Relaxed structures: Pbam Bi2Al4O9(010) on I-42d CuInS2(110)

2 cells of Bi2Al4O9(010) on 2 of CuInS2(110), with [100] along [1-10]; the film is strained by +1.0% and −2.2% in the plane and +0.3% along its normal. The learned potential PET-MAD placed the film on the substrate, for up to three pairs of terminations. DFT then relaxed up to 6 Å on each side of the interface, with the rest of the substrate held and the rest of the film rigid, and the same atoms of each slab alone.

The interface (40 Al, 20 Bi, 24 Cu, 24 In, 90 O and 48 S atoms), relaxed in r2SCAN+rVV10:
246
Lattice="4.4591 6.3681 0 -9.0945 6.3681 0 0 0 60.48" pbc="T T F"
S 1.046 3.769 7.845
S -1.272 10.137 7.845
S -1.075 0.843 7.969
S -3.393 7.211 7.969
Cu -0.854 2.984 8.645
In -5.427 5.997 8.578
In 1.35 5.997 8.578
Cu -3.172 9.352 8.645
Cu -4.719 3.312 9.827
Cu 2.058 3.312 9.827
S -2.435 3.916 9.914
S -4.753 10.284 9.914
In -9.027 6.399 9.994
In -2.251 6.399 9.994
S -6.765 7.344 10.134
S 0.012 7.344 10.134
S -5.639 4.064 11.82
S 1.138 4.064 11.82
In -1.183 3.179 11.929
Cu -5.688 6.367 11.929
Cu 1.089 6.367 11.929
In -3.501 9.547 11.929
S -3.504 7.072 12.054
S 3.273 7.072 12.054
S -6.908 7.072 13.766
S -0.131 7.072 13.766
Cu 0 0 13.879
In -4.547 3.184 13.879
In 2.229 3.184 13.879
Cu -2.318 6.368 13.879
S -2.231 4.072 13.992
S -4.549 10.441 13.992
S -1.072 0.888 15.709
S -3.39 7.256 15.709
Cu -1.159 3.184 15.822
In -5.706 6.368 15.822
In 1.071 6.368 15.822
Cu -3.477 9.552 15.822
S 1.028 3.888 15.935
S -1.29 10.256 15.935
S -2.36 3.888 17.653
S -4.678 10.256 17.653
In 0 0 17.766
Cu -4.547 3.184 17.766
Cu 2.23 3.184 17.766
In -2.318 6.368 17.766
S -6.778 7.256 17.879
S -0.001 7.257 17.879
S -5.619 4.072 19.596
S 1.157 4.073 19.596
In -1.159 3.184 19.709
Cu -5.706 6.368 19.709
Cu 1.071 6.368 19.709
In -3.477 9.552 19.709
S -3.519 7.072 19.822
S 3.257 7.072 19.822
S -6.908 7.072 21.54
S -0.131 7.072 21.54
Cu 0 0 21.653
In -4.547 3.184 21.653
In 2.23 3.184 21.653
Cu -2.318 6.368 21.653
S -2.231 4.072 21.766
S -4.549 10.441 21.766
S -1.072 0.888 23.483
S -3.39 7.256 23.483
Cu -1.159 3.184 23.596
In -5.706 6.368 23.596
In 1.071 6.368 23.596
Cu -3.477 9.552 23.596
S 1.028 3.888 23.709
S -1.29 10.256 23.709
S -4.768 10.289 25.315
In -0.006 0.024 25.544
Cu -4.492 3.172 25.549
S -2.303 3.888 25.479
Cu 2.147 3.234 25.633
In -2.358 6.364 25.579
S -0.015 7.229 25.645
S -6.798 7.298 25.646
S -5.723 4.189 27.211
In -3.514 9.494 27.267
Cu 1.053 6.286 27.514
S 3.174 7.185 27.538
In -1.022 3.311 27.569
S 1.311 4.001 27.642
Cu -5.914 6.481 27.602
S -3.635 7.047 27.64
Cu -8.705 6.469 28.743
In 0.189 9.317 28.699
S -0.337 7.05 29.157
S -4.56 10.602 29.174
Cu -2.462 6.256 29.462
S -2.301 4.002 29.61
In -6.484 9.127 29.642
S -6.781 6.77 29.683
Bi 1.512 5.869 31.067
Bi -2.898 8.962 31.061
O 2.106 3.844 31.395
O -2.495 6.965 31.458
O -4.802 8.665 31.726
O -0.164 5.366 32.085
Al -1.24 6.608 32.63
Al -5.737 9.838 32.608
O 2.134 6.522 33.044
O -0.206 8.092 32.973
O -4.735 11.286 32.989
O -2.472 9.643 33.084
Al 3.773 6.442 33.885
Al 1.433 8.042 33.879
Al -0.792 9.601 33.894
Al -3.118 11.219 33.891
O -1.98 6.131 34.145
O -6.448 9.251 34.082
O -1.214 1.81 34.324
O -3.452 3.442 34.265
O -5.768 4.971 34.307
O -7.991 6.631 34.271
Al -7.116 7.971 35.04
Al -2.589 4.784 35.053
Bi 1.091 4.994 35.056
Bi -3.448 8.15 35.062
O 3.168 5.632 35.438
O 0.872 7.21 35.421
O -3.665 10.401 35.437
O -1.382 8.812 35.452
O -1.359 4.063 36.123
O -5.909 7.241 36.128
O 0.893 2.443 36.167
O -3.672 5.609 36.186
Bi -1.162 1.956 36.463
Bi -5.727 5.135 36.467
Al -0.368 7.831 36.538
Al -4.916 11.019 36.533
O -5.87 9.695 37.149
O 0.973 4.939 37.221
O -1.323 6.51 37.152
O -3.571 8.117 37.224
Al 1.509 3.211 37.826
Al -0.842 4.859 37.826
Al -3.038 6.395 37.826
Al -5.39 8.043 37.826
O 0.292 8.81 37.825
O -4.255 11.994 37.825
O -0.303 3.126 38.386
O -4.85 6.309 38.386
O -2.558 4.747 38.527
O -7.105 7.931 38.527
Al -3.502 3.395 39.127
Al -8.049 6.579 39.127
Bi 1.813 6.156 39.166
Bi -2.734 9.34 39.166
O 2.027 4.043 39.503
O -0.235 5.626 39.509
O -2.52 7.226 39.503
O -4.782 8.81 39.509
O -0.2 0.857 40.213
O -2.464 2.444 40.209
O -4.747 4.041 40.213
O -7.011 5.628 40.209
Bi -0.414 2.969 40.549
Bi -4.961 6.153 40.549
Al -1.275 6.579 40.588
Al -5.822 9.763 40.588
O -0.327 7.93 41.188
O -4.875 11.114 41.188
O 1.927 6.309 41.328
O -2.621 9.493 41.328
O -1.945 5.628 41.888
Al 3.738 6.394 41.888
Al 1.387 8.043 41.89
O -6.492 8.812 41.888
Al -0.809 9.578 41.888
Al -3.16 11.227 41.89
O -1.261 1.761 42.451
O -5.809 4.945 42.451
O -3.554 3.324 42.591
O -8.101 6.508 42.591
Al -2.609 4.676 43.191
Bi 1.08 5.099 43.23
Al -7.157 7.86 43.191
Bi -3.467 8.283 43.23
O 3.13 5.627 43.571
O 0.868 7.212 43.567
O -1.417 8.811 43.571
O -3.679 10.396 43.567
O 0.9 2.444 44.271
O -1.363 4.029 44.275
O -3.647 5.628 44.271
O -5.91 7.213 44.275
Bi -1.15 1.915 44.614
Bi -5.697 5.099 44.614
Al -0.378 7.86 44.651
Al -4.925 11.044 44.651
O -1.322 6.508 45.252
O -5.87 9.692 45.252
O 0.969 4.945 45.392
O -3.578 8.129 45.392
Al 1.509 3.211 45.953
Al -0.842 4.859 45.953
Al -3.038 6.395 45.953
Al -5.39 8.043 45.953
O 0.292 8.81 45.953
O -4.255 11.994 45.953
O -0.303 3.126 46.514
O -4.85 6.309 46.514
O -2.557 4.737 46.636
O -7.105 7.922 46.636
Al -3.522 3.419 47.256
Bi 1.864 6.121 47.29
Al -8.069 6.603 47.256
Bi -2.683 9.305 47.29
O -0.199 5.637 47.574
O -4.747 8.821 47.574
O 2.025 3.996 47.664
O -2.523 7.181 47.664
O -0.235 0.842 48.353
O -2.507 2.44 48.354
O -4.782 4.026 48.353
O -7.054 5.624 48.354
Bi -0.423 3.146 48.701
Bi -4.971 6.33 48.701
Al -1.28 6.45 48.716
Al -5.827 9.634 48.716
O 1.865 6.289 49.425
O -2.683 9.473 49.425
O -0.469 7.793 49.536
O -5.016 10.977 49.536
O -1.786 5.04 49.613
O -6.334 8.224 49.613
Al 3.654 6.396 49.891
Al 1.328 8.006 49.899
Al -0.893 9.58 49.891
Al -3.22 11.19 49.899
O -3.73 3.174 50.759
O -8.278 6.358 50.759
O -1.556 1.472 50.867
O -6.103 4.656 50.867
Al -2.661 4.6 51.065
Al -7.208 7.784 51.065
O 0.865 2.786 51.417
O -3.682 5.97 51.417
O -1.66 4.129 52.402
O -6.207 7.313 52.402
Bi -0.721 2.373 52.624
Bi -5.268 5.557 52.624

The strained slab of Pbam Bi2Al4O9(010) alone (40 Al, 20 Bi and 90 O atoms), relaxed in r2SCAN+rVV10:
150
Lattice="4.4591 6.3681 0 -9.0945 6.3681 0 0 0 34.56" pbc="T T F"
Bi 1.537 5.608 6.545
Bi -3.011 8.791 6.545
O -0.441 5.854 6.768
O -4.988 9.039 6.768
O 1.684 3.959 7.722
O -2.863 7.143 7.722
Al -1.226 6.658 8.092
Al -5.773 9.842 8.092
O 2.077 6.666 8.322
O -2.47 9.85 8.322
O -0.25 8.154 8.396
O -4.797 11.338 8.396
Al 3.708 6.479 9.271
Al 1.399 8.116 9.262
Al -0.839 9.663 9.271
Al -3.148 11.3 9.262
O -1.344 5.695 9.55
O -5.891 8.879 9.55
O -3.472 3.509 9.625
O -8.02 6.693 9.625
O -1.257 1.836 9.728
O -5.804 5.02 9.728
Al -2.491 4.733 10.451
Bi 0.914 5.066 10.454
Al -7.038 7.917 10.451
Bi -3.633 8.25 10.454
O 3.138 5.67 10.814
O 0.86 7.261 10.811
O -1.409 8.854 10.814
O -3.687 10.445 10.811
O 0.942 2.459 11.504
O -3.605 5.643 11.504
O -1.367 3.988 11.594
O -5.914 7.172 11.594
Bi -1.107 1.891 11.869
Bi -5.654 5.075 11.869
Al -0.408 7.875 11.912
Al -4.955 11.059 11.912
O -1.32 6.517 12.533
O -5.867 9.701 12.533
O 0.952 4.952 12.617
O -3.595 8.136 12.617
Al 1.508 3.216 13.218
Al -0.844 4.864 13.218
Al -3.04 6.399 13.218
Al -5.391 8.048 13.218
O 0.291 8.814 13.217
O -4.256 11.998 13.217
O -0.304 3.13 13.778
O -4.852 6.314 13.778
O -2.559 4.752 13.918
O -7.107 7.936 13.918
Al -3.503 3.399 14.518
Al -8.05 6.583 14.518
Bi 1.812 6.161 14.558
Bi -2.736 9.345 14.558
O 2.026 4.047 14.895
O -0.236 5.631 14.901
O -2.521 7.231 14.895
O -4.784 8.815 14.901
O -0.201 0.862 15.605
O -2.465 2.449 15.6
O -4.748 4.045 15.605
O -7.012 5.633 15.6
Bi -0.415 2.974 15.941
Bi -4.962 6.158 15.941
Al -1.276 6.584 15.98
Al -5.823 9.768 15.98
O -0.329 7.935 16.579
O -4.876 11.119 16.579
O 1.925 6.313 16.72
O -2.622 9.497 16.72
O -1.946 5.633 17.28
Al 3.737 6.399 17.28
Al 1.386 8.048 17.281
O -6.494 8.817 17.28
Al -0.81 9.583 17.28
Al -3.162 11.232 17.281
O -1.263 1.766 17.843
O -5.81 4.95 17.843
O -3.555 3.328 17.983
O -8.102 6.513 17.983
Al -2.611 4.681 18.583
Bi 1.079 5.104 18.621
Al -7.158 7.865 18.583
Bi -3.469 8.288 18.621
O 3.129 5.632 18.963
O 0.867 7.216 18.959
O -1.419 8.816 18.963
O -3.68 10.4 18.959
O 0.899 2.449 19.663
O -1.364 4.034 19.667
O -3.648 5.633 19.663
O -5.912 7.218 19.667
Bi -1.151 1.92 20.005
Bi -5.698 5.104 20.005
Al -0.379 7.865 20.043
Al -4.927 11.049 20.043
O -1.324 6.513 20.644
O -5.871 9.697 20.644
O 0.968 4.949 20.784
O -3.58 8.133 20.784
Al 1.508 3.216 21.345
Al -0.844 4.864 21.345
Al -3.04 6.399 21.345
Al -5.391 8.048 21.345
O 0.291 8.814 21.344
O -4.256 11.998 21.344
O -0.304 3.13 21.905
O -4.852 6.314 21.905
O -2.559 4.742 22.027
O -7.106 7.926 22.027
Al -3.523 3.424 22.648
Al -8.071 6.608 22.648
Bi 1.863 6.126 22.682
Bi -2.684 9.31 22.682
O -0.201 5.641 22.966
O -4.748 8.825 22.966
O 2.023 4.001 23.055
O -2.524 7.185 23.055
O -0.236 0.847 23.744
O -2.508 2.445 23.746
O -4.783 4.031 23.744
O -7.055 5.629 23.746
Bi -0.425 3.151 24.093
Bi -4.972 6.335 24.093
Al -1.281 6.455 24.108
Al -5.828 9.639 24.108
O 1.863 6.293 24.817
O -2.684 9.477 24.817
O -0.47 7.797 24.927
O -5.017 10.981 24.927
O -1.788 5.045 25.005
O -6.335 8.229 25.005
Al 3.653 6.401 25.282
Al 1.326 8.011 25.291
Al -0.895 9.585 25.282
Al -3.221 11.195 25.291
O -3.732 3.179 26.151
O -8.279 6.363 26.151
O -1.558 1.477 26.259
O -6.105 4.661 26.259
Al -2.662 4.604 26.456
Al -7.209 7.788 26.456
O 0.864 2.79 26.809
O -3.684 5.974 26.809
O -1.661 4.133 27.793
O -6.208 7.317 27.793
Bi -0.722 2.377 28.016
Bi -5.269 5.561 28.016
